Relaxed structures from a DFT study of Mg on Si's site at the 90° Shockley partial in Si (Fd-3m)

They can include metastable forms and reference structures, such as a clean host or a free molecule. Learned potentials proposed many of the starting structures, and made any amorphous part.

The defect in the dipole's cell (MgSi575), relaxed in r2SCAN:
576
Lattice="18.8602 -18.9094 0.0129 21.0645 18.9094 -0.0214 0 0 15.3992" pbc="T T T"
Si 19.639 -16.152 0.018
Si 21.827 -15.35 0.021
Si 15.068 -13.002 0.013
Si 21.734 -12.993 0.017
Si 17.289 -12.205 0.017
Si 23.919 -12.163 0.019
Si 10.547 -9.871 0.015
Si 17.257 -9.84 0.015
Si 23.892 -9.823 0.018
Si 19.482 -9.055 0.016
Si 26.1 -9.042 0.004
Si 19.507 -6.695 0.017
Si 26.121 -6.704 0.02
Si 8.259 -5.884 0.009
Si 15.066 -5.895 0.007
Si 21.732 -5.907 0.019
Si 21.857 -3.551 -0.001
Si 34.878 -3.648 0.026
Si 15.166 -3.528 0.005
Si 3.682 -2.758 0.018
Si 17.44 -2.755 0.002
Si 17.736 -0.406 0.011
Si 1.083 0.394 0.03
Si 20.258 2.745 0.002
Si 34.016 2.694 0.01
Si 7.339 2.795 0.004
Si 13.742 2.903 0.019
Si 29.332 3.42 0.034
Si 22.51 3.538 -0.004
Si 36.223 3.543 0.003
Si 15.952 3.61 0.007
Si 29.358 5.821 0.015
Si 16.014 5.945 0.012
Si 22.617 5.897 -0.001
Si 31.607 6.635 -0.005
Si 11.646 6.745 -0.006
Si 18.226 6.711 0.003
Si 24.863 6.668 -0.004
Si 24.894 9.038 -0.002
Si 11.65 9.068 0.015
Si 18.248 9.056 0.007
Si 13.852 9.841 0.03
Si 20.456 9.848 -0.003
Si 27.128 9.824 0.011
Si 20.423 12.204 -0.003
Si 27.104 12.202 0
Si 16.036 12.933 0.006
Si 22.632 12.994 -0.007
Si 22.538 15.353 -0.01
Si 18.151 16.138 0.005
Si 28.341 -5.957 0.088
Si 28.393 -3.611 0.079
Si 30.598 -2.849 0.147
Si 3.35 -0.398 0.081
Si 7.629 0.431 0.073
Si 13.829 12.179 0.06
Si 13.346 0.62 0.263
Si 31.132 -0.609 0.659
Si 11.133 0.622 1.257
Si 33.343 -0.609 1.654
Si 11.719 -3.422 1.806
Si 23.316 0.378 1.848
Si 10.577 2.874 1.764
Si 16.323 -16.149 1.94
Si 18.523 -15.347 1.944
Si 18.42 -12.991 1.94
Si 25.022 -12.96 1.93
Si 13.895 -12.258 1.937
Si 20.627 -12.2 1.94
Si 13.89 -9.865 1.93
Si 20.592 -9.844 1.938
Si 27.185 -9.821 1.923
Si 16.129 -9.064 1.941
Si 9.43 -9.045 1.941
Si 22.8 -9.045 1.943
Si 16.16 -6.687 1.944
Si 22.826 -6.696 1.941
Si 9.434 -6.639 1.929
Si 18.406 -5.908 1.942
Si 25.042 -5.917 1.942
Si 11.685 -5.823 1.87
Si 25.137 -3.567 1.928
Si 4.838 -3.535 1.947
Si 18.517 -3.544 1.936
Si 33.765 -2.897 1.929
Si 20.77 -2.754 1.922
Si 14.055 -2.696 1.909
Si 21.043 -0.404 1.905
Si 27.615 -0.441 1.856
Si 37.706 0.399 1.908
Si 23.622 2.728 1.905
Si 4.074 2.76 1.936
Si 16.964 2.758 1.937
Si 32.734 3.379 1.925
Si 19.191 3.545 1.929
Si 25.921 3.462 1.886
Si 6.225 3.608 1.909
Si 12.71 3.736 1.927
Si 25.992 5.848 1.903
Si 32.72 5.795 1.918
Si 19.296 5.9 1.928
Si 12.734 6.043 1.943
Si 14.949 6.746 1.938
Si 21.521 6.694 1.923
Si 8.339 6.767 1.872
Si 28.266 9.024 1.934
Si 21.555 9.054 1.925
Si 17.159 9.841 1.938
Si 23.78 9.844 1.919
Si 17.125 12.181 1.94
Si 23.756 12.209 1.921
Si 19.315 12.987 1.926
Si 25.98 13.007 1.925
Si 19.24 15.339 1.927
Si 21.419 16.142 1.924
Si 21.081 18.499 1.925
Si 29.406 -9.104 1.953
Si 29.408 -6.79 1.986
Si 31.596 -6.007 2.029
Si 27.349 -2.794 1.98
Si 7.06 -2.705 1.956
Si 14.525 -0.365 2.011
Si 4.48 0.413 2.002
Si 16.744 0.404 1.958
Si 30.384 2.643 2.022
Si 28.249 6.622 1.953
Si 14.954 9.075 1.951
Si 31.587 -3.683 2.076
Si 6.794 -0.338 2.108
Si 29.806 0.338 2.316
Si 11.233 -0.336 3.465
Si 34.252 0.331 3.673
Si 26.507 0.369 3.744
Si 9.467 3.688 3.701
Si 12.774 -9.033 3.847
Si 12.79 -6.632 3.826
Si 21.84 -3.552 3.847
Si 24.063 -2.762 3.843
Si 10.659 -2.645 3.755
Si 24.29 -0.409 3.81
Si 36.567 -0.419 3.781
Si 1.103 0.403 3.845
Si 20.271 2.746 3.848
Si 33.986 2.697 3.824
Si 13.681 2.795 3.837
Si 22.524 3.534 3.832
Si 36.209 3.528 3.834
Si 22.629 5.899 3.839
Si 9.449 6.012 3.775
Si 24.875 6.678 3.825
Si 24.911 9.055 3.835
Si 27.15 9.857 3.85
Si 27.147 12.25 3.844
Si 22.625 12.981 3.847
Si 22.538 15.339 3.844
Si 18.116 16.145 3.839
Si 19.647 -16.148 3.87
Si 21.832 -15.343 3.872
Si 15.062 -13.015 3.857
Si 21.732 -12.992 3.866
Si 17.285 -12.216 3.862
Si 23.924 -12.194 3.863
Si 10.546 -9.874 3.862
Si 17.259 -9.85 3.861
Si 23.888 -9.851 3.864
Si 19.483 -9.062 3.862
Si 26.086 -9.069 3.852
Si 19.515 -6.702 3.86
Si 26.091 -6.742 3.865
Si 28.306 -6.041 3.893
Si 15.05 -5.868 3.866
Si 21.739 -5.906 3.862
Si 8.322 -5.805 3.863
Si 28.344 -3.736 3.857
Si 34.823 -3.609 3.883
Si 15.127 -3.49 3.869
Si 8.311 -3.388 3.855
Si 3.669 -2.767 3.867
Si 17.421 -2.741 3.864
Si 3.336 -0.407 3.871
Si 17.719 -0.392 3.918
Si 13.428 0.435 3.905
Si 19.991 0.395 3.864
Si 26.985 2.695 3.857
Si 7.294 2.895 3.861
Si 15.9 3.558 3.858
Si 29.355 5.818 3.909
Si 15.99 5.91 3.863
Si 31.608 6.63 3.851
Si 18.209 6.684 3.855
Si 11.641 6.777 3.867
Si 18.24 9.031 3.857
Si 11.64 9.095 3.885
Si 13.857 9.822 3.886
Si 20.448 9.835 3.853
Si 13.843 12.145 3.919
Si 20.416 12.191 3.851
Si 16.023 12.957 3.869
Si 30.476 -2.867 4.01
Si 29.323 3.418 3.969
Si 7.705 0.605 4.126
Si 29.906 -0.619 4.52
Si 9.908 0.612 5.128
Si 27.685 -0.609 5.489
Si 10.444 2.858 5.634
Si 11.711 -3.432 5.739
Si 27.29 -2.889 5.726
Si 33.418 -0.434 5.71
Si 37.696 0.393 5.703
Si 8.354 6.755 5.723
Si 21.104 18.508 5.742
Si 16.299 -16.158 5.785
Si 18.506 -15.358 5.792
Si 18.411 -12.999 5.791
Si 25.022 -12.942 5.802
Si 13.939 -12.209 5.783
Si 20.619 -12.208 5.791
Si 20.584 -9.852 5.79
Si 13.913 -9.833 5.771
Si 27.193 -9.822 5.774
Si 22.791 -9.058 5.786
Si 29.396 -9.052 5.817
Si 9.429 -9.049 5.787
Si 16.148 -9.048 5.783
Si 16.178 -6.68 5.78
Si 22.813 -6.713 5.788
Si 29.394 -6.73 5.845
Si 9.433 -6.647 5.785
Si 31.599 -5.992 5.85
Si 18.422 -5.905 5.784
Si 25.022 -5.94 5.784
Si 11.679 -5.831 5.764
Si 4.825 -3.553 5.783
Si 25.085 -3.605 5.768
Si 18.53 -3.546 5.778
Si 20.779 -2.752 5.776
Si 33.716 -2.795 5.785
Si 7.032 -2.708 5.774
Si 14.018 -2.692 5.819
Si 21.059 -0.402 5.781
Si 4.32 0.408 5.822
Si 16.587 0.41 5.844
Si 23.295 0.402 5.758
Si 4.079 2.773 5.785
Si 16.954 2.752 5.785
Si 23.598 2.752 5.769
Si 19.191 3.536 5.774
Si 25.867 3.54 5.754
Si 32.86 3.502 5.783
Si 6.235 3.633 5.804
Si 12.654 3.6 5.767
Si 12.696 5.95 5.785
Si 19.297 5.894 5.778
Si 25.969 5.901 5.762
Si 32.784 5.876 5.772
Si 14.914 6.701 5.79
Si 21.526 6.683 5.769
Si 28.227 6.665 5.801
Si 14.935 9.039 5.807
Si 21.558 9.044 5.773
Si 28.258 9.049 5.782
Si 17.145 9.814 5.781
Si 23.785 9.824 5.769
Si 17.12 12.154 5.779
Si 23.754 12.192 5.768
Si 19.307 12.986 5.774
Si 25.974 12.991 5.77
Si 19.231 15.344 5.761
Si 21.416 16.145 5.763
Si 31.586 -3.67 5.886
Si 6.528 -0.373 5.885
Si 14.264 -0.33 5.948
Si 30.636 2.675 5.878
Si 31.231 0.366 6.167
Si 9.814 -0.369 7.312
Si 26.755 0.371 7.48
Si 10.411 -2.679 7.598
Si 24.449 -0.408 7.62
Si 34.508 0.355 7.61
Si 27.02 2.716 7.633
Si 9.464 3.686 7.593
Si 19.641 -16.15 7.718
Si 21.828 -15.346 7.721
Si 15.07 -13 7.714
Si 21.737 -12.989 7.716
Si 17.291 -12.203 7.717
Si 23.921 -12.156 7.717
Si 10.549 -9.866 7.714
Si 17.261 -9.837 7.714
Si 23.897 -9.814 7.714
Si 12.784 -9.053 7.697
Si 19.486 -9.051 7.715
Si 26.102 -9.025 7.694
Si 12.813 -6.666 7.675
Si 19.519 -6.69 7.714
Si 26.127 -6.685 7.711
Si 8.26 -5.884 7.71
Si 15.067 -5.895 7.706
Si 21.746 -5.897 7.713
Si 34.843 -3.636 7.67
Si 8.189 -3.51 7.7
Si 15.168 -3.528 7.705
Si 21.859 -3.539 7.702
Si 28.352 -3.536 7.688
Si 3.682 -2.758 7.721
Si 17.441 -2.755 7.704
Si 24.097 -2.753 7.699
Si 17.737 -0.405 7.711
Si 36.724 -0.413 7.661
Si 1.084 0.396 7.728
Si 19.976 0.395 7.689
Si 20.261 2.744 7.703
Si 34.016 2.695 7.711
Si 7.34 2.797 7.705
Si 13.744 2.901 7.722
Si 29.332 3.438 7.73
Si 22.512 3.538 7.699
Si 36.223 3.544 7.703
Si 15.954 3.61 7.708
Si 29.362 5.832 7.712
Si 16.015 5.945 7.714
Si 22.619 5.896 7.7
Si 9.439 6.011 7.652
Si 31.61 6.642 7.695
Si 18.228 6.71 7.704
Si 24.865 6.667 7.702
Si 11.634 6.776 7.709
Si 24.895 9.036 7.702
Si 11.627 9.112 7.731
Si 18.249 9.056 7.708
Si 13.847 9.836 7.733
Si 20.458 9.846 7.698
Si 27.129 9.825 7.711
Si 20.424 12.203 7.697
Si 27.104 12.201 7.7
Si 16.021 12.941 7.694
Si 22.634 12.991 7.694
Si 22.539 15.351 7.694
Si 18.13 16.135 7.682
Si 28.327 -5.883 7.753
Si 30.575 -2.839 7.824
Si 3.35 -0.398 7.78
Si 7.63 0.432 7.773
Si 13.82 12.166 7.764
Si 13.348 0.619 7.965
Si 31.132 -0.604 8.357
Si 11.134 0.623 8.957
Si 33.328 -0.626 9.376
Si 11.72 -3.423 9.507
Si 27.58 -0.41 9.493
Si 10.577 2.875 9.464
Si 16.324 -16.149 9.64
Si 18.524 -15.345 9.644
Si 18.423 -12.988 9.639
Si 25.023 -12.949 9.628
Si 13.895 -12.258 9.636
Si 20.63 -12.194 9.639
Si 13.891 -9.865 9.629
Si 20.598 -9.838 9.637
Si 27.18 -9.798 9.62
Si 16.13 -9.063 9.64
Si 9.431 -9.045 9.641
Si 22.806 -9.033 9.639
Si 16.163 -6.686 9.642
Si 22.839 -6.683 9.638
Si 9.435 -6.639 9.63
Si 18.41 -5.907 9.638
Si 25.051 -5.882 9.629
Si 11.686 -5.824 9.57
Si 4.837 -3.535 9.648
Si 18.52 -3.543 9.639
Si 25.189 -3.533 9.616
Si 33.746 -2.92 9.593
Si 20.773 -2.755 9.625
Si 27.396 -2.751 9.628
Si 14.057 -2.698 9.609
Si 21.044 -0.404 9.606
Si 23.316 0.382 9.55
Si 37.712 0.4 9.61
Si 23.623 2.73 9.611
Si 4.077 2.764 9.635
Si 16.966 2.758 9.637
Si 32.733 3.379 9.625
Si 19.194 3.545 9.631
Si 25.921 3.467 9.607
Si 6.227 3.616 9.608
Si 12.71 3.739 9.626
Si 32.72 5.795 9.617
Si 19.298 5.9 9.629
Si 25.992 5.85 9.618
Si 12.732 6.049 9.64
Si 14.949 6.747 9.639
Si 21.523 6.693 9.625
Si 8.341 6.782 9.572
Si 28.266 9.024 9.634
Si 21.557 9.053 9.626
Si 17.154 9.85 9.633
Si 23.783 9.84 9.623
Si 17.117 12.192 9.633
Si 23.757 12.206 9.623
Si 19.31 12.988 9.624
Si 25.98 13.006 9.625
Si 19.212 15.338 9.618
Si 21.398 16.141 9.618
Si 21.083 18.501 9.624
Si 29.374 -9.02 9.676
Si 29.343 -6.662 9.723
Si 31.573 -6.016 9.729
Si 31.559 -3.703 9.735
Si 7.06 -2.705 9.656
Si 14.528 -0.369 9.71
Si 4.48 0.416 9.701
Si 16.746 0.403 9.659
Si 30.38 2.65 9.714
Si 28.25 6.624 9.654
Si 14.952 9.076 9.652
Si 6.793 -0.337 9.808
Si 29.764 0.357 9.977
Si 11.233 -0.337 11.164
Si 26.516 0.315 11.438
Si 34.253 0.321 11.38
Si 9.467 3.692 11.4
Si 12.774 -9.034 11.546
Si 12.791 -6.633 11.525
Si 21.856 -3.554 11.547
Mg 29.04 -3.381 11.466
Si 24.087 -2.77 11.529
Si 10.659 -2.646 11.454
Si 24.29 -0.418 11.51
Si 36.568 -0.417 11.481
Si 1.104 0.405 11.545
Si 33.986 2.691 11.524
Si 13.684 2.79 11.531
Si 22.525 3.533 11.537
Si 36.207 3.527 11.533
Si 22.63 5.897 11.543
Si 9.448 6.02 11.473
Si 24.878 6.672 11.538
Si 24.912 9.051 11.542
Si 20.414 12.193 11.548
Si 27.147 12.249 11.545
Si 22.622 12.982 11.545
Si 22.525 15.34 11.539
Si 18.091 16.143 11.535
Si 19.649 -16.144 11.569
Si 21.835 -15.337 11.571
Si 15.062 -13.016 11.556
Si 21.736 -12.984 11.565
Si 17.285 -12.216 11.561
Si 23.93 -12.18 11.563
Si 10.546 -9.876 11.561
Si 17.259 -9.851 11.56
Si 23.894 -9.831 11.563
Si 19.483 -9.062 11.56
Si 26.098 -9.041 11.555
Si 19.515 -6.702 11.558
Si 26.083 -6.694 11.572
Si 15.052 -5.87 11.564
Si 21.739 -5.908 11.558
Si 8.322 -5.805 11.563
Si 34.791 -3.607 11.581
Si 15.128 -3.492 11.57
Si 8.312 -3.388 11.554
Si 3.659 -2.766 11.563
Si 17.422 -2.743 11.565
Si 3.336 -0.405 11.57
Si 17.722 -0.393 11.62
Si 13.429 0.431 11.602
Si 19.994 0.394 11.566
Si 20.273 2.745 11.551
Si 26.995 2.658 11.57
Si 7.294 2.899 11.559
Si 15.901 3.558 11.557
Si 29.354 5.815 11.608
Si 15.992 5.911 11.562
Si 31.607 6.627 11.551
Si 18.209 6.689 11.552
Si 11.638 6.79 11.558
Si 18.238 9.038 11.553
Si 11.632 9.116 11.572
Si 13.854 9.829 11.585
Si 20.447 9.837 11.551
Si 27.15 9.855 11.551
Si 13.837 12.151 11.616
Si 16.02 12.961 11.568
Si 28.264 -5.941 11.717
Si 31.427 -2.327 11.68
Si 29.324 3.414 11.67
Si 7.704 0.607 11.824
Si 29.89 -0.628 12.17
Si 9.908 0.613 12.825
Si 27.681 -0.779 13.139
Si 10.445 2.859 13.331
Si 11.71 -3.433 13.438
Si 33.382 -0.477 13.387
Si 37.697 0.39 13.404
Si 8.353 6.757 13.422
Si 21.104 18.509 13.442
Si 16.297 -16.161 13.484
Si 18.504 -15.361 13.491
Si 18.408 -13.003 13.49
Si 25.021 -12.939 13.501
Si 13.938 -12.212 13.482
Si 20.616 -12.214 13.491
Si 20.576 -9.861 13.49
Si 13.912 -9.835 13.47
Si 27.191 -9.816 13.475
Si 9.428 -9.052 13.487
Si 22.782 -9.073 13.489
Si 29.399 -9.072 13.518
Si 16.147 -9.05 13.483
Si 16.176 -6.681 13.479
Si 22.781 -6.733 13.493
Si 9.433 -6.649 13.485
Si 24.984 -5.979 13.502
Si 31.595 -5.981 13.545
Si 18.421 -5.906 13.482
Si 11.679 -5.832 13.463
Si 25.084 -3.656 13.451
Si 4.822 -3.552 13.479
Si 18.533 -3.548 13.477
Si 27.313 -3.078 13.513
Si 20.785 -2.755 13.472
Si 33.744 -2.829 13.548
Si 7.03 -2.707 13.47
Si 14.017 -2.693 13.517
Si 21.063 -0.405 13.484
Si 4.319 0.409 13.522
Si 16.587 0.409 13.543
Si 23.302 0.393 13.459
Si 23.6 2.742 13.472
Si 4.079 2.775 13.484
Si 16.953 2.752 13.484
Si 19.189 3.538 13.473
Si 25.878 3.504 13.464
Si 32.861 3.497 13.482
Si 6.235 3.634 13.503
Si 12.656 3.595 13.456
Si 12.701 5.943 13.468
Si 19.295 5.897 13.476
Si 25.976 5.877 13.471
Si 32.781 5.872 13.471
Si 14.915 6.703 13.487
Si 21.524 6.685 13.469
Si 28.228 6.657 13.503
Si 14.936 9.043 13.504
Si 21.556 9.046 13.472
Si 28.257 9.044 13.483
Si 17.145 9.818 13.479
Si 23.782 9.829 13.468
Si 17.121 12.158 13.477
Si 23.752 12.195 13.466
Si 19.306 12.987 13.471
Si 25.973 12.992 13.468
Si 19.216 15.344 13.46
Si 21.405 16.145 13.461
Si 29.4 -6.744 13.563
Si 31.602 -3.659 13.598
Si 6.527 -0.371 13.583
Si 14.263 -0.33 13.647
Si 30.634 2.676 13.578
Si 31.195 0.358 13.862
Si 9.814 -0.369 15.01
Si 26.781 0.249 15.185
Si 10.409 -2.679 15.296
Si 24.452 -0.432 15.321
Si 34.497 0.356 15.274
Si 27.036 2.643 15.331
Si 9.463 3.682 15.29
Si 9.44 6.006 15.349
Si 12.782 -9.055 15.397
Si 12.811 -6.668 15.375
Si 8.187 -3.509 15.397
Si 24.101 -2.771 15.39
Si 36.716 -0.414 15.358
Si 19.975 0.396 15.387
